Relaxed point defects in Bi3NbO7 (C2221)

Each is one defect in a periodic cell, named by the atoms that it adds and removes. Nearby atoms may have rearranged, and its site needn't be the most stable one. Unless it was free, the lattice is the bulk crystal's, which may come from another functional.

One interstitial Cu atom (Bi18CuNb6O42, atomic moments summing to 0.8 μB), loosely relaxed in r2SCAN:
67
Lattice="3.9405 -5.4571 -7.6116 3.9405 5.4571 -7.6116 7.8811 0 7.6116" pbc="T T T"
Bi 7.523 0.044 -11.471
Nb 11.758 0.012 -11.425
O 11.825 -0.616 -9.551
Bi 6.033 2.814 -9.57
Bi 5.791 -2.627 -9.489
O 7.897 1.517 -9.529
O 7.766 -1.413 -9.407
O 5.652 1.258 -7.974
O 6.112 -4.218 -7.907
O 10.318 1.3 -7.863
Bi 7.635 -0.003 -7.696
Nb 4.037 0.001 -7.605
Nb 11.86 -0.027 -7.626
O 10.423 -1.453 -7.376
O 6.094 4.194 -7.394
O 5.661 -1.259 -7.299
Bi 9.781 -2.757 -5.747
O 4.009 0.627 -5.737
O 11.813 0.554 -5.725
Bi 5.782 2.697 -5.717
O 3.936 4.007 -5.674
O 3.903 -3.924 -5.559
Bi 6.048 -2.808 -5.632
O 7.889 -1.481 -5.598
Bi 9.937 2.347 -5.624
O 7.809 1.451 -5.476
O 9.43 4.211 -4.262
O 2.602 -1.364 -4.24
O 10.472 -1.378 -4.173
O 6.488 4.115 -4.185
O 13.445 -1.278 -4.14
O 5.543 -1.249 -4.123
Nb 3.899 0.004 -3.82
Bi 7.462 0.007 -3.82
Nb 11.804 -0.038 -3.788
O 13.451 1.264 -3.551
O 9.501 -4.202 -3.497
O 5.555 1.268 -3.512
O 2.705 1.48 -3.453
O 10.572 1.451 -3.47
O 6.656 -3.939 -3.434
O 11.788 -3.971 -1.981
Bi 9.948 -2.658 -1.902
O 3.851 -0.674 -1.942
O 11.913 -0.651 -1.925
Bi 5.982 2.871 -1.891
Bi 9.799 2.882 -1.851
O 11.803 3.992 -1.771
Bi 5.799 -2.667 -1.737
O 7.827 1.571 -1.738
O 7.853 -1.489 -1.617
O 4.952 1.493 -0.514
O 9.282 -4.094 -0.371
O 10.675 1.434 -0.435
Nb 3.8 0.024 -0.07
Bi 8.153 0.039 -0.097
Bi 0.205 -0.044 0.003
O 10.662 -1.466 0.312
O 9.33 4.052 0.299
O 4.896 -1.589 0.388
Cu 6.096 -0.353 1.42
Bi 9.761 -2.821 1.844
O 7.788 -1.576 1.78
O 3.881 0.625 1.861
Bi 9.961 2.641 1.932
O 7.923 1.725 2.295
Bi 7.543 0.122 3.839

One interstitial Cu atom (Bi18CuNb6O42, charge +2, atomic moments summing to 0.9 μB), loosely relaxed in r2SCAN:
67
Lattice="3.9405 -5.4571 -7.6116 3.9405 5.4571 -7.6116 7.8811 0 7.6116" pbc="T T T"
Bi 7.534 -0.024 -11.403
Nb 11.752 -0.014 -11.418
O 7.862 -1.457 -9.653
O 7.927 1.548 -9.599
Bi 6.063 2.803 -9.625
Bi 5.809 -2.573 -9.515
O 11.766 -0.681 -9.473
O 5.438 1.397 -7.962
O 6.194 -4.177 -7.88
O 10.167 1.299 -7.83
Nb 4.136 0.009 -7.623
Bi 8.175 0.045 -7.615
Nb 11.836 0.011 -7.623
O 10.148 -1.225 -7.292
O 6.139 4.186 -7.328
O 5.405 -1.377 -7.217
O 13.104 -1.388 -7.195
O 3.791 -3.866 -5.885
O 7.853 1.471 -5.826
Bi 5.779 2.621 -5.764
O 3.838 3.863 -5.768
Bi 9.68 -2.691 -5.749
O 7.79 -1.476 -5.724
O 3.977 0.645 -5.701
O 11.783 0.608 -5.687
Bi 5.97 -2.807 -5.628
Bi 9.921 2.505 -5.623
O 2.613 -1.414 -4.213
O 10.598 -1.455 -4.144
O 13.478 -1.287 -4.051
O 6.539 3.971 -4.082
O 5.512 -1.294 -4.046
O 9.494 4.159 -4.042
Nb 3.86 0.02 -3.833
Bi 7.451 -0.018 -3.832
Nb 11.816 0.031 -3.801
O 9.507 -4.259 -3.475
O 5.523 1.244 -3.468
O 13.497 1.235 -3.531
O 2.632 1.427 -3.409
O 10.614 1.456 -3.357
O 6.637 -4.023 -3.337
O 7.933 -1.45 -2.071
O 11.829 -3.994 -1.96
Bi 9.982 -2.67 -2.007
O 7.939 1.55 -1.994
Bi 6.039 2.823 -1.976
O 11.814 4.079 -1.997
O 3.869 -0.653 -1.884
O 11.901 -0.625 -1.882
Bi 9.776 2.926 -1.883
Bi 5.84 -2.631 -1.82
O 9.136 -4.01 -0.38
Bi 8.597 0.051 -0.318
O 10.43 1.386 -0.308
O 5.252 1.286 -0.241
Nb 3.761 -0.005 -0.051
Bi 0.262 0.027 -0.042
O 10.407 -1.304 0.293
O 5.062 -1.449 0.519
Cu 6.308 -0.039 0.985
O 7.606 1.317 1.508
O 7.611 -1.387 1.578
Bi 9.758 -2.798 1.784
O 3.811 0.557 1.941
Bi 9.941 2.667 1.929
Bi 7.521 0.001 3.872

One interstitial Na atom (Bi18NaNb6O42, charge +1), loosely relaxed in r2SCAN:
67
Lattice="3.9405 -5.4571 -7.6116 3.9405 5.4571 -7.6116 7.8811 0 7.6116" pbc="T T T"
Na 9.563 -0.037 -13.279
Bi 7.415 0.065 -11.193
O 7.83 -1.369 -9.562
O 11.906 -0.681 -9.537
Bi 6.011 2.934 -9.492
Bi 5.874 -2.684 -9.403
O 7.805 1.532 -9.431
O 10.385 1.301 -7.965
O 5.105 1.514 -8.028
Bi 8.389 0.04 -7.573
Nb 11.961 -0.037 -7.623
O 10.352 -1.305 -7.351
O 5.334 -1.328 -7.276
O 6.488 3.985 -7.338
O 8.009 1.502 -5.856
O 4.019 -3.78 -5.787
Bi 9.749 -2.844 -5.832
Bi 5.863 2.475 -5.839
Bi 6.049 -2.673 -5.728
O 7.95 -1.379 -5.721
O 3.937 0.595 -5.732
O 11.876 0.583 -5.736
Bi 10.031 2.677 -5.734
O 4.035 3.841 -5.631
O 6.723 3.954 -4.272
O 10.59 -1.5 -4.223
O 2.673 -1.425 -4.207
O 5.609 -1.249 -4.138
O 9.59 4.189 -4.138
O 13.468 -1.272 -4.039
Nb 3.916 0.009 -3.828
Bi 7.565 -0.004 -3.815
Nb 11.784 -0.004 -3.828
Nb 7.909 5.432 -3.8
O 9.499 -4.165 -3.589
O 6.54 -4.154 -3.485
O 5.587 1.245 -3.535
O 10.485 1.371 -3.459
O 13.388 1.268 -3.443
O 2.711 1.447 -3.416
Bi 9.945 -2.56 -2.065
O 7.854 -1.531 -2.131
O 11.818 -3.867 -1.954
Bi 6.016 2.825 -2.029
Bi 5.842 -2.651 -1.921
O 3.975 -0.691 -1.949
O 11.788 -0.665 -1.921
O 7.844 1.55 -1.856
Bi 9.73 2.772 -1.862
O 11.779 4.137 -1.949
O 5.087 1.527 -0.461
O 9.443 -4.177 -0.443
Bi 11.723 -5.265 -0.32
O 2.226 1.091 -0.321
O 10.164 1.239 -0.282
Nb 4.015 -0.049 -0.052
Bi 8.243 0.007 0.03
Nb 11.835 0.006 -0.05
O 5.461 -1.34 0.271
O 10.248 -1.309 0.272
O 9.362 4.065 0.352
O 7.797 1.411 1.713
Bi 9.861 -2.828 1.858
O 7.953 -1.443 1.917
O 3.956 0.53 1.857
Bi 10.091 2.705 1.999
Bi 7.539 -0.01 3.635

One interstitial Ni atom (Bi18Nb6NiO42, charge +2), loosely relaxed in r2SCAN:
67
Lattice="3.9405 -5.4571 -7.6116 3.9405 5.4571 -7.6116 7.8811 0 7.6116" pbc="T T T"
Bi 7.531 -0.016 -11.39
Nb 11.728 -0.021 -11.385
O 7.867 -1.424 -9.611
O 7.92 1.562 -9.613
Bi 6.062 2.792 -9.601
Bi 5.801 -2.564 -9.492
O 11.725 -0.712 -9.444
O 6.204 -4.174 -7.876
O 5.462 1.369 -7.938
O 10.16 1.306 -7.811
Nb 4.115 0.01 -7.6
Bi 8.162 0.04 -7.604
Nb 11.816 0.01 -7.597
O 10.116 -1.228 -7.272
O 6.149 4.162 -7.314
O 5.4 -1.387 -7.213
O 13.081 -1.396 -7.175
O 3.757 -3.854 -5.859
O 7.873 1.515 -5.793
O 3.824 3.835 -5.774
Bi 9.664 -2.706 -5.74
O 7.763 -1.47 -5.731
O 3.979 0.63 -5.675
O 11.765 0.596 -5.668
Bi 5.766 2.611 -5.747
Bi 5.942 -2.801 -5.618
Bi 9.914 2.514 -5.595
O 2.605 -1.416 -4.183
O 10.614 -1.479 -4.123
O 5.505 -1.302 -4.025
O 13.485 -1.283 -4.036
O 6.5 3.95 -4.028
O 9.468 4.142 -4.005
Nb 3.857 0.02 -3.8
Bi 7.434 -0.016 -3.833
Nb 11.817 0.016 -3.781
O 13.5 1.231 -3.515
O 9.481 -4.267 -3.448
O 5.523 1.239 -3.45
O 2.648 1.439 -3.384
O 6.627 -4.028 -3.3
O 10.628 1.457 -3.334
O 7.913 -1.453 -2.079
Bi 9.981 -2.668 -1.981
O 7.939 1.556 -1.997
Bi 6.05 2.849 -1.968
O 11.801 4.12 -1.991
O 11.824 -3.976 -1.934
O 3.872 -0.647 -1.853
O 11.89 -0.632 -1.864
Bi 9.783 2.928 -1.858
Bi 5.832 -2.616 -1.807
O 9.126 -4.027 -0.365
Bi 8.57 0.041 -0.354
O 10.46 1.412 -0.278
Bi 0.272 0.042 -0.088
O 5.283 1.245 -0.129
Nb 3.756 -0.025 -0.007
O 10.42 -1.326 0.318
O 5.124 -1.416 0.531
Ni 6.34 -0.027 0.893
O 7.546 1.308 1.432
O 7.521 -1.272 1.601
Bi 9.774 -2.787 1.805
Bi 9.931 2.666 1.942
O 3.723 0.522 1.98
Bi 7.462 -0.01 3.827

One interstitial Ni atom (Bi18Nb6NiO42, charge +4), loosely relaxed in r2SCAN:
67
Lattice="3.9405 -5.4571 -7.6116 3.9405 5.4571 -7.6116 7.8811 0 7.6116" pbc="T T T"
Bi 7.534 -0.013 -11.418
Nb 11.756 -0.011 -11.399
O 7.949 -1.456 -9.559
O 7.942 1.595 -9.578
Bi 6.073 2.819 -9.637
Bi 5.85 -2.587 -9.498
O 11.773 -0.723 -9.461
O 5.383 1.405 -7.987
O 6.153 -4.165 -7.846
O 10.175 1.296 -7.825
Nb 4.142 0.018 -7.615
Bi 8.235 0.028 -7.627
Nb 11.88 -0.005 -7.606
O 10.142 -1.225 -7.299
O 6.106 4.181 -7.326
O 5.291 -1.422 -7.162
O 13.152 -1.391 -7.192
O 3.712 -3.923 -5.838
Bi 9.675 -2.693 -5.772
O 7.793 -1.565 -5.766
O 11.812 0.598 -5.688
O 3.964 0.674 -5.705
O 7.984 1.456 -5.673
Bi 5.788 2.637 -5.721
O 3.865 3.811 -5.702
Bi 5.952 -2.832 -5.583
Bi 9.932 2.515 -5.634
O 2.647 -1.415 -4.219
O 10.605 -1.455 -4.147
O 5.542 -1.278 -4.032
O 13.511 -1.277 -4.027
O 6.504 3.984 -4.044
O 9.5 4.133 -4.034
Nb 3.894 0.013 -3.833
Bi 7.476 0.009 -3.825
Nb 11.808 0.021 -3.785
O 13.507 1.26 -3.551
O 9.529 -4.283 -3.458
O 5.583 1.263 -3.5
O 2.704 1.465 -3.402
O 10.596 1.451 -3.388
O 6.703 -3.984 -3.292
O 11.884 -4.023 -1.984
Bi 10.046 -2.688 -1.984
Bi 6.022 2.85 -1.955
O 11.748 4.102 -2.018
O 8.058 -1.356 -1.853
O 3.862 -0.626 -1.874
O 11.904 -0.635 -1.878
O 7.966 1.396 -1.89
Bi 9.75 2.917 -1.899
Bi 5.826 -2.63 -1.78
O 9.195 -4.046 -0.37
Bi 8.604 0.011 -0.312
O 10.324 1.302 -0.318
O 5.214 1.287 -0.17
Bi 0.238 0.03 -0.062
Nb 3.708 -0.015 -0.026
O 10.279 -1.273 0.256
O 5.076 -1.416 0.507
Ni 6.309 -0.018 0.743
O 7.58 1.275 1.152
O 7.574 -1.237 1.288
Bi 9.745 -2.838 1.82
O 3.756 0.546 1.969
Bi 9.955 2.673 1.99
Bi 7.483 -0.009 3.893

One interstitial Ni atom (Bi18Nb6NiO42), loosely relaxed in r2SCAN:
67
Lattice="3.9405 -5.4571 -7.6116 3.9405 5.4571 -7.6116 7.8811 0 7.6116" pbc="T T T"
Bi 7.499 -0.012 -11.397
Nb 11.733 0.042 -11.408
O 7.863 -1.453 -9.742
Bi 6.018 2.822 -9.566
O 11.791 -0.569 -9.489
O 7.879 1.491 -9.533
Bi 5.808 -2.627 -9.442
O 5.357 1.46 -7.953
O 6.143 -4.166 -7.835
O 10.151 1.304 -7.817
Nb 4.067 0 -7.568
Bi 8.17 0.021 -7.582
Nb 11.83 0.021 -7.602
O 10.175 -1.228 -7.328
O 6.225 4.253 -7.303
O 13.091 -1.385 -7.182
O 5.491 -1.285 -7.227
O 3.976 -4.018 -5.881
Bi 9.697 -2.812 -5.818
O 7.855 1.407 -5.845
Bi 5.799 2.648 -5.808
O 11.768 0.648 -5.673
O 3.959 0.684 -5.678
O 3.842 3.808 -5.705
Bi 6.014 -2.812 -5.648
O 7.875 -1.477 -5.626
Bi 9.944 2.471 -5.549
O 10.649 -1.511 -4.184
O 2.715 -1.439 -4.191
O 6.575 4.063 -4.199
O 13.452 -1.25 -4.073
O 5.545 -1.244 -4.051
O 9.46 4.18 -4.059
Nb 3.888 0.04 -3.785
Bi 7.449 -0.041 -3.84
Nb 11.785 -0.014 -3.783
O 9.473 -4.184 -3.52
O 5.521 1.311 -3.506
O 13.428 1.282 -3.493
O 6.52 -4.022 -3.361
O 2.593 1.41 -3.382
O 10.439 1.37 -3.394
O 7.843 -1.526 -2.128
O 11.788 3.891 -2.124
Bi 9.983 -2.687 -2
Bi 5.947 2.884 -1.983
O 3.979 -0.574 -1.86
O 11.855 -0.576 -1.87
O 11.807 -3.959 -1.843
Bi 5.775 -2.641 -1.81
O 7.827 1.487 -1.797
Bi 9.764 2.852 -1.832
O 4.805 1.803 -0.452
O 9.091 -3.962 -0.373
Bi 8.379 -0.025 -0.329
O 10.382 1.405 -0.254
Bi 0.327 0.063 0.004
Nb 3.94 0.094 0.001
O 10.509 -1.359 0.366
O 5.1 -1.452 0.537
Ni 6.306 -0.175 1.055
O 7.597 1.187 1.546
Bi 9.778 -2.822 1.845
O 3.821 0.736 1.949
Bi 9.935 2.632 1.937
O 7.869 -1.638 2.059
Bi 7.507 -0.112 3.769

One interstitial Ni atom (Bi18Nb6NiO42, charge +1, atomic moments summing to 1 μB), loosely relaxed in r2SCAN:
67
Lattice="3.9405 -5.4571 -7.6116 3.9405 5.4571 -7.6116 7.8811 0 7.6116" pbc="T T T"
Bi 7.522 0 -11.407
Nb 11.74 -0.013 -11.389
O 7.937 1.518 -9.593
Bi 6.057 2.8 -9.571
Bi 5.819 -2.587 -9.467
O 7.89 -1.483 -9.546
O 11.77 -0.642 -9.46
O 6.235 -4.169 -7.873
O 5.443 1.385 -7.936
O 10.177 1.299 -7.81
Nb 4.1 0.006 -7.582
Bi 8.177 0.009 -7.601
Nb 11.83 0.01 -7.587
O 10.143 -1.238 -7.287
O 6.176 4.202 -7.308
O 5.402 -1.381 -7.206
O 13.049 -1.433 -7.169
Bi 5.772 2.629 -5.756
O 3.834 3.867 -5.786
O 3.815 -3.9 -5.716
Bi 9.688 -2.728 -5.714
O 7.785 -1.461 -5.704
O 3.987 0.644 -5.673
O 11.783 0.618 -5.665
O 7.835 1.448 -5.736
Bi 5.963 -2.816 -5.615
Bi 9.925 2.516 -5.583
O 2.595 -1.385 -4.178
O 10.565 -1.429 -4.117
O 13.461 -1.276 -4.051
O 6.52 4.023 -4.11
O 5.515 -1.293 -4.035
O 9.462 4.151 -4.021
Bi 7.445 -0.015 -3.85
Nb 3.87 0.017 -3.787
Nb 11.814 0.015 -3.769
O 9.509 -4.235 -3.49
O 13.495 1.246 -3.497
O 5.542 1.261 -3.463
O 2.67 1.449 -3.379
O 6.626 -4.009 -3.329
O 10.632 1.478 -3.337
Bi 10.013 -2.7 -1.969
O 7.921 -1.482 -1.995
O 11.852 -3.987 -1.938
O 3.919 -0.626 -1.858
O 11.885 -0.61 -1.86
O 7.946 1.525 -1.931
Bi 6.026 2.821 -1.923
O 11.851 4.018 -1.865
Bi 5.823 -2.636 -1.797
Bi 9.804 2.91 -1.829
O 9.167 -4.041 -0.35
Bi 8.509 -0.015 -0.337
O 10.433 1.393 -0.267
O 5.276 1.358 -0.246
Bi 0.308 -0.003 -0.069
Nb 3.843 0.001 0.009
O 10.437 -1.342 0.33
O 5.084 -1.469 0.534
Ni 6.343 -0.016 0.939
O 7.631 -1.404 1.726
Bi 9.767 -2.802 1.834
O 7.619 1.335 1.752
Bi 9.934 2.641 1.949
O 3.826 0.615 1.957
Bi 7.493 -0.027 3.739

One interstitial Ni atom (Bi18Nb6NiO42, charge +3, atomic moments summing to 2.8 μB), loosely relaxed in r2SCAN:
67
Lattice="3.9405 -5.4571 -7.6116 3.9405 5.4571 -7.6116 7.8811 0 7.6116" pbc="T T T"
Bi 7.509 -0.003 -11.419
Nb 11.743 -0.012 -11.401
O 7.893 -1.455 -9.554
O 7.94 1.58 -9.615
Bi 6.054 2.814 -9.62
Bi 5.814 -2.588 -9.484
O 11.764 -0.68 -9.474
O 5.35 1.397 -7.974
O 6.262 -4.154 -7.867
O 10.152 1.288 -7.84
Bi 8.202 0.012 -7.651
Nb 4.079 0.012 -7.613
Nb 11.829 0.007 -7.612
O 10.116 -1.239 -7.308
O 6.209 4.192 -7.293
O 5.242 -1.438 -7.195
O 13.066 -1.41 -7.18
O 3.791 -3.933 -5.815
O 7.727 -1.439 -5.769
O 3.837 3.84 -5.754
Bi 9.629 -2.698 -5.732
O 3.915 0.646 -5.708
O 11.764 0.641 -5.69
O 7.88 1.488 -5.693
Bi 5.765 2.648 -5.739
Bi 5.94 -2.821 -5.612
Bi 9.894 2.483 -5.565
O 2.58 -1.409 -4.195
O 10.569 -1.433 -4.161
O 5.48 -1.291 -4.059
O 13.457 -1.275 -4.057
O 6.495 4.027 -4.111
O 9.472 4.131 -4.026
Bi 7.414 -0.009 -3.881
Nb 3.841 0.012 -3.826
Nb 11.792 0.022 -3.791
O 9.522 -4.275 -3.458
O 5.512 1.269 -3.504
O 13.481 1.25 -3.529
O 2.63 1.444 -3.397
O 10.58 1.492 -3.413
O 6.668 -3.985 -3.345
Bi 10.011 -2.686 -1.982
O 8.036 -1.396 -1.986
O 7.953 1.514 -1.985
O 11.87 -4.01 -1.906
O 3.886 -0.634 -1.879
O 11.854 -0.614 -1.892
Bi 6.008 2.812 -1.943
Bi 9.755 2.957 -1.89
O 11.8 4.058 -1.947
Bi 5.821 -2.632 -1.804
O 9.134 -4.024 -0.372
Bi 8.533 0.058 -0.421
O 10.306 1.323 -0.351
O 5.327 1.289 -0.246
Bi 0.322 0.024 -0.021
Nb 3.835 0.005 -0.027
O 10.241 -1.269 0.247
O 5.188 -1.428 0.496
Ni 6.492 -0.104 1.041
O 7.534 1.335 1.736
Bi 9.736 -2.812 1.792
O 7.616 -1.434 1.849
O 3.885 0.571 1.942
Bi 9.904 2.656 1.964
Bi 7.525 -0.002 3.905

One interstitial N atom (Bi18NNb6O42, charge -3), loosely relaxed in r2SCAN:
67
Lattice="3.9405 -5.4571 -7.6116 3.9405 5.4571 -7.6116 7.8811 0 7.6116" pbc="T T T"
Nb 11.765 -0.011 -11.393
Bi 7.511 0.073 -11.326
O 7.932 1.607 -9.589
O 7.74 -1.16 -9.537
O 11.861 -0.614 -9.503
Bi 6.041 2.838 -9.474
Bi 6.031 -2.727 -9.312
O 5.533 1.275 -7.935
O 10.211 1.255 -7.873
O 5.99 -4.408 -7.69
Bi 8.18 -0.072 -7.555
Nb 4.063 -0.02 -7.634
Nb 11.843 -0.032 -7.609
Bi 4.161 5.376 -7.537
O 6.217 4.073 -7.354
O 5.503 -1.436 -7.292
O 10.176 -1.295 -7.316
O 3.842 -3.843 -5.778
O 7.855 -1.534 -5.767
Bi 5.827 2.637 -5.759
Bi 5.981 -2.86 -5.674
Bi 9.754 -2.897 -5.72
O 4.007 0.505 -5.716
O 11.818 0.564 -5.701
Bi 9.931 2.684 -5.677
O 3.975 3.91 -5.658
O 7.896 1.387 -5.505
O 6.62 4.081 -4.277
O 2.541 -1.413 -4.19
O 5.472 -1.367 -4.086
O 10.451 -1.38 -4.134
O 13.457 -1.279 -4.132
O 9.499 4.186 -4.079
Nb 3.884 -0.085 -3.808
Bi 7.521 -0.021 -3.803
Nb 11.809 -0.037 -3.801
O 9.523 -4.188 -3.503
O 5.589 1.124 -3.45
O 2.709 1.432 -3.499
O 13.468 1.204 -3.449
O 10.689 1.479 -3.391
O 6.656 -4.017 -3.348
O 8.025 1.461 -2.103
O 11.783 -4.019 -1.896
Bi 10.02 -2.595 -1.87
O 3.849 -0.674 -1.897
O 11.86 -0.699 -1.904
Bi 9.821 2.814 -1.865
O 11.844 3.988 -1.842
Bi 5.807 -2.604 -1.745
Bi 5.975 2.51 -1.728
O 7.902 -1.464 -1.616
O 3.997 1.973 -0.888
O 10.592 1.373 -0.368
O 9.192 -4.062 -0.336
N 5.976 0.839 -0.168
Nb 3.999 0.117 -0.018
Bi 8.036 0.065 -0.01
O 10.507 -1.452 0.291
O 4.973 -1.637 0.39
O 9.109 3.963 0.413
O 7.764 -1.436 1.632
Bi 9.728 -2.814 1.813
O 3.958 0.669 1.896
Bi 9.974 2.593 2.021
O 7.894 1.655 2.248
Bi 7.522 0.107 3.917

One interstitial N atom (Bi18NNb6O42, charge -1), loosely relaxed in r2SCAN:
67
Lattice="3.9405 -5.4571 -7.6116 3.9405 5.4571 -7.6116 7.8811 0 7.6116" pbc="T T T"
Bi 7.488 -0.028 -11.422
Nb 11.754 0.005 -11.409
O 7.851 -1.438 -9.837
O 11.82 -0.607 -9.474
Bi 6.006 2.82 -9.544
Bi 5.809 -2.63 -9.447
O 7.858 1.531 -9.441
O 6.137 -4.195 -7.871
O 10.184 1.26 -7.856
O 5.342 1.442 -7.936
Nb 4.037 -0.003 -7.569
Nb 11.87 0.001 -7.602
Bi 8.211 0.062 -7.555
O 10.254 -1.256 -7.266
O 6.267 4.196 -7.289
O 13.205 -1.361 -7.217
O 5.518 -1.291 -7.241
O 7.897 1.521 -5.959
O 4.02 -3.887 -5.948
Bi 9.742 -2.835 -5.808
Bi 5.831 2.64 -5.788
Bi 6.058 -2.766 -5.679
O 3.966 0.607 -5.668
O 11.794 0.62 -5.667
O 3.968 3.988 -5.647
O 7.955 -1.424 -5.523
Bi 10.027 2.545 -5.514
O 2.713 -1.484 -4.188
O 10.637 -1.535 -4.178
O 6.701 3.944 -4.18
O 13.446 -1.265 -4.096
O 9.51 4.195 -4.067
O 5.559 -1.263 -4.048
Nb 3.867 0.016 -3.751
Nb 11.781 -0.029 -3.78
Bi 7.473 -0.07 -3.734
O 9.463 -4.201 -3.474
O 13.373 1.263 -3.458
O 6.489 -4.112 -3.368
O 5.475 1.255 -3.392
O 10.408 1.325 -3.381
O 2.558 1.391 -3.422
O 7.879 -1.528 -2.154
O 11.732 3.953 -2.091
Bi 9.968 -2.619 -1.966
O 11.8 -3.95 -1.894
O 3.832 -0.636 -1.87
O 11.862 -0.633 -1.872
Bi 5.927 2.863 -1.922
Bi 5.789 -2.67 -1.83
Bi 9.703 2.779 -1.78
O 7.76 1.5 -1.593
O 9.092 -3.95 -0.363
O 4.661 1.97 -0.373
O 10.418 1.378 -0.254
Bi 0.345 0.047 0.05
Nb 3.946 0.115 -0.007
N 5.87 -0.265 0.106
Bi 8.122 0.006 0.065
O 10.493 -1.387 0.343
O 5.247 -1.546 0.432
O 7.904 1.564 1.641
Bi 9.804 -2.828 1.836
O 3.826 0.632 1.946
Bi 9.979 2.624 1.932
O 7.885 -1.569 1.965
Bi 7.476 -0.05 3.878

One interstitial N atom (Bi18NNb6O42, charge +1), loosely relaxed in r2SCAN:
67
Lattice="3.9405 -5.4571 -7.6116 3.9405 5.4571 -7.6116 7.8811 0 7.6116" pbc="T T T"
Bi 7.548 -0.016 -11.396
O 7.903 1.381 -9.706
Bi 6.056 2.768 -9.559
O 11.875 -0.721 -9.495
Bi 5.795 -2.619 -9.399
O 7.938 -1.389 -9.367
O 10.29 1.177 -7.974
O 5.177 1.425 -7.946
O 6.189 -4.149 -7.846
Bi 8.346 -0.039 -7.7
Nb 11.907 -0.033 -7.611
Nb 3.954 -0.062 -7.537
O 10.211 -1.322 -7.353
O 8.002 2.613 -7.342
O 6.052 4.334 -7.288
O 5.205 -1.474 -7.16
N 8.565 3.715 -6.703
Bi 5.791 2.645 -5.931
O 3.929 3.696 -5.874
Bi 9.703 -2.882 -5.809
O 7.876 -1.443 -5.669
O 11.797 0.568 -5.679
O 4.013 -4.042 -5.577
Bi 6.039 -2.865 -5.626
O 3.921 0.585 -5.646
Bi 10.064 2.458 -5.341
O 6.674 3.953 -4.263
O 2.609 -1.471 -4.151
O 10.58 -1.507 -4.156
O 13.433 -1.333 -4.066
O 5.538 -1.328 -4.034
O 9.587 4.089 -3.929
Bi 7.423 -0.116 -3.759
Nb 11.835 -0.108 -3.778
Nb 7.854 5.378 -3.79
Nb 3.855 -0.012 -3.725
O 9.542 -4.275 -3.488
O 13.503 1.199 -3.531
O 6.602 -4.157 -3.39
O 5.5 1.147 -3.37
O 2.661 1.432 -3.345
O 10.634 1.424 -3.343
O 7.831 -1.484 -2.2
Bi 9.973 -2.674 -2.007
O 11.844 -3.903 -1.941
Bi 5.783 -2.726 -1.866
O 11.828 -0.664 -1.855
Bi 6.015 2.765 -1.919
O 11.824 4.041 -1.876
O 3.785 -0.701 -1.843
O 7.868 1.43 -1.751
Bi 9.76 2.79 -1.734
O 9.21 -4.091 -0.39
O 5.085 1.575 -0.341
O 10.165 1.21 -0.174
Bi 0.241 -0.011 0.015
Nb 3.864 0.045 0.033
Bi 8.206 -0.021 0.002
O 5.626 -1.096 0.093
O 10.227 -1.328 0.346
O 9.207 3.983 0.437
O 7.787 1.342 1.711
Bi 9.806 -2.887 1.89
O 3.978 0.672 1.935
Bi 9.919 2.521 1.98
O 7.807 -1.78 2.063
Bi 7.53 -0.063 3.88

One interstitial N atom (Bi18NNb6O42, charge +3), loosely relaxed in r2SCAN:
67
Lattice="3.9405 -5.4571 -7.6116 3.9405 5.4571 -7.6116 7.8811 0 7.6116" pbc="T T T"
Bi 7.53 0.017 -11.403
O 7.93 -1.485 -9.667
O 11.845 -0.658 -9.554
Bi 6.027 2.757 -9.522
Bi 5.834 -2.534 -9.398
O 7.842 1.423 -9.322
O 5.095 1.489 -7.988
O 6.29 -4.197 -7.928
O 10.152 1.18 -7.868
Bi 8.239 -0.186 -7.668
Nb 11.936 -0.111 -7.65
Nb 3.981 -0.019 -7.576
O 6.236 4.157 -7.374
O 10.266 -1.369 -7.346
O 5.352 -1.358 -7.243
O 8.012 1.261 -5.785
Bi 9.935 2.118 -5.813
Bi 5.852 2.696 -5.758
O 3.731 -3.748 -5.745
Bi 5.986 -2.86 -5.698
Bi 9.847 -2.935 -5.714
O 11.732 0.473 -5.73
O 3.922 0.613 -5.688
O 4.11 4.054 -5.618
O 7.879 -1.647 -5.541
O 9.532 4.314 -4.428
O 2.414 -1.276 -4.168
O 10.58 -1.543 -4.139
O 5.456 -1.324 -4.135
O 13.483 -1.289 -4.096
O 6.737 3.892 -4.14
Bi 7.471 -0.188 -3.855
Nb 7.654 -5.3 -3.778
Nb 11.81 -0.078 -3.781
Nb 3.957 -0.013 -3.8
O 6.199 -4.166 -3.467
O 9.169 -4.072 -3.475
O 5.446 1.265 -3.48
O 13.412 1.252 -3.55
O 10.512 1.375 -3.504
O 2.472 1.33 -3.37
Bi 9.841 -2.63 -1.965
O 7.848 -1.462 -2.019
Bi 6.066 2.817 -1.993
O 11.854 -3.878 -1.885
O 3.941 -0.708 -1.921
O 11.835 -0.646 -1.883
O 8 1.595 -1.895
Bi 9.847 2.809 -1.921
O 12.012 4.204 -1.912
Bi 5.685 -2.657 -1.734
O 5.316 1.289 -0.382
O 10.221 1.321 -0.362
O 9.055 -3.992 -0.336
Bi 8.274 0.219 -0.136
Nb 4.011 -0.051 -0.003
Bi 0.408 0.006 0.018
O 5.103 -1.617 0.348
O 9.399 4.08 0.282
O 10.184 -1.198 0.352
O 8.06 1.662 1.706
Bi 9.739 -2.81 1.87
O 3.805 0.572 1.901
Bi 10.056 2.687 1.903
O 7.346 -1.161 2.015
N 6.291 -0.517 2.332
Bi 8.398 0.236 4.094
